Relaxed structures: Cmcm ZrSi2(001) on Imma BaAg2(011)

3 cells of ZrSi2(001) on 3 of BaAg2(011), with [3-10] along [31-1]; the film is strained by +4.7% and +0.2% in the plane and −1.4% along its normal. The learned potential PET-MAD placed the film on the substrate, for up to three pairs of terminations. DFT then relaxed up to 6 Å on each side of the interface, with the rest of the substrate held and the rest of the film rigid, and the same atoms of each slab alone.

The interface (24 Ag, 12 Ba, 42 Si and 21 Zr atoms), relaxed in r2SCAN+rVV10:
99
Lattice="-7.4243 -5.7813 0 7.4243 -5.7813 0 0 0 35.84" pbc="T T F"
Ba 0.002 -9.379 6.61
Ba -2.473 -3.597 6.61
Ba 2.477 -3.597 6.61
Ag -4.946 -5.891 7.046
Ag 0.004 -5.891 7.046
Ag 4.953 -5.891 7.046
Ag -2.471 -6.999 7.662
Ag 2.479 -6.999 7.662
Ag 0.004 -1.218 7.662
Ag -2.471 -9.527 8.97
Ag 2.478 -9.527 8.97
Ag 0.003 -3.746 8.97
Ag 0.003 -10.58 9.949
Ag -2.472 -4.798 9.949
Ag 2.478 -4.798 9.949
Ba -4.952 -7.14 10.068
Ba -0.002 -7.14 10.068
Ba 4.947 -7.14 10.068
Ag -2.445 -6.436 12.193
Ag 2.432 -6.392 12.271
Ag 0.023 -0.586 12.319
Ba 4.946 -3.989 12.662
Ba -4.896 -3.947 12.683
Ba -0.063 -3.98 12.87
Ag -4.992 -7.521 13.394
Ag 4.979 -7.24 13.496
Ag -0.002 -7.591 13.652
Ba -2.62 -6.306 15.326
Ba 2.408 -6.335 15.514
Ba 0.255 -0.544 15.773
Ag 2.527 -3.092 15.915
Ag -2.27 -2.832 15.881
Ag 5.092 -4.204 16.068
Ag 2.493 -9.607 16.192
Ag 0.034 -8.315 16.787
Ag 0.088 -4.256 16.885
Si -0.88 -6.29 18.109
Si -0.858 -10.203 18.222
Si -0.929 -2.37 18.191
Si -5.026 -6.272 18.343
Si 2.319 -4.339 18.344
Zr -2.972 -8.227 18.384
Si 2.33 -8.173 18.411
Zr 4.439 -6.279 18.405
Zr -2.959 -4.345 18.384
Si -5.179 -4.356 20.027
Si 2.242 -2.435 20.019
Zr 0.103 -0.507 20.028
Zr 0.079 -8.204 20.06
Si -2.2 -6.287 20.094
Si 2.223 -6.262 20.062
Zr 0.076 -4.356 20.072
Si 5.178 -4.35 20.119
Si -2.258 -2.428 20.127
Si -0.664 -10.139 21.898
Zr -3.022 -8.207 21.913
Si 2.248 -8.211 21.911
Si -5.172 -6.279 21.909
Si -0.656 -6.282 21.903
Zr 4.395 -6.28 21.923
Zr -3.024 -4.355 21.916
Si 2.249 -4.336 21.907
Si -0.669 -2.422 21.899
Zr 0.098 -8.208 23.715
Si -2.25 -6.28 23.715
Si 2.235 -6.277 23.717
Si -5.189 -4.35 23.717
Zr 0.098 -4.354 23.715
Si 5.174 -4.353 23.715
Si -2.25 -2.426 23.715
Si 2.235 -2.423 23.717
Zr 0.098 -0.5 23.715
Si -0.647 -10.135 25.529
Zr -3.035 -8.21 25.495
Si 2.248 -8.211 25.486
Si -5.176 -6.284 25.486
Si -0.647 -6.281 25.529
Zr 4.39 -6.283 25.495
Zr -3.035 -4.356 25.495
Si 2.248 -4.357 25.486
Si -0.647 -2.427 25.529
Si -2.226 -6.281 27.302
Si 5.199 -4.354 27.302
Si -2.226 -2.426 27.302
Zr 0.07 -8.209 27.4
Si 2.236 -6.279 27.352
Si -5.188 -4.352 27.352
Zr 0.07 -4.355 27.4
Si 2.236 -2.425 27.352
Zr 0.07 -0.501 27.4
Si 2.377 -8.21 28.947
Si -5.047 -6.283 28.947
Si 2.377 -4.356 28.947
Zr -2.99 -8.209 29.03
Zr 4.435 -6.282 29.03
Zr -2.99 -4.355 29.03
Si -0.977 -10.135 29.287
Si -0.977 -6.281 29.287
Si -0.977 -2.427 29.287

The strained slab of Cmcm ZrSi2(001) alone (42 Si and 21 Zr atoms), relaxed in r2SCAN+rVV10:
63
Lattice="-7.4243 -5.7813 0 7.4243 -5.7813 0 0 0 25.6" pbc="T T F"
Si -0.948 -10.133 7.257
Si -0.948 -6.279 7.257
Si -0.948 -2.425 7.256
Zr -2.963 -8.206 7.464
Si 2.377 -8.206 7.504
Si -5.048 -6.279 7.504
Zr 4.462 -6.279 7.464
Zr -2.963 -4.352 7.464
Si 2.377 -4.352 7.504
Zr 0.071 -8.207 9.105
Si 2.259 -6.279 9.123
Si -5.165 -4.351 9.123
Zr 0.071 -4.352 9.105
Si 2.259 -2.424 9.123
Zr 0.071 -0.498 9.105
Si -2.247 -6.279 9.209
Si 5.177 -4.352 9.208
Si -2.248 -2.425 9.209
Si -0.66 -10.134 10.979
Zr -3.013 -8.207 11.013
Si 2.26 -8.207 10.992
Si -5.165 -6.28 10.991
Si -0.66 -6.279 10.979
Zr 4.411 -6.279 11.013
Zr -3.013 -4.353 11.013
Si 2.26 -4.353 10.991
Si -0.66 -2.425 10.979
Zr 0.104 -8.207 12.8
Si -2.244 -6.279 12.801
Si 2.241 -6.276 12.803
Zr 0.104 -4.353 12.8
Si 5.18 -4.352 12.801
Si -5.184 -4.349 12.803
Si -2.245 -2.425 12.801
Si 2.241 -2.422 12.803
Zr 0.104 -0.498 12.8
Si -0.642 -10.134 14.614
Zr -3.029 -8.209 14.581
Si 2.254 -8.21 14.572
Si -5.17 -6.283 14.572
Si -0.642 -6.28 14.614
Zr 4.395 -6.282 14.581
Zr -3.029 -4.354 14.581
Si 2.254 -4.356 14.572
Si -0.642 -2.425 14.614
Si -2.22 -6.28 16.388
Si 2.242 -6.278 16.437
Si -5.182 -4.351 16.437
Si 5.204 -4.353 16.388
Si -2.22 -2.425 16.388
Si 2.242 -2.424 16.437
Zr 0.076 -8.208 16.486
Zr 0.076 -4.354 16.486
Zr 0.076 -0.5 16.486
Si 2.383 -8.209 18.032
Si -5.041 -6.282 18.032
Si 2.383 -4.355 18.032
Zr -2.984 -8.208 18.115
Zr 4.441 -6.281 18.115
Zr -2.984 -4.354 18.115
Si -0.971 -10.134 18.372
Si -0.971 -6.28 18.372
Si -0.971 -2.426 18.372
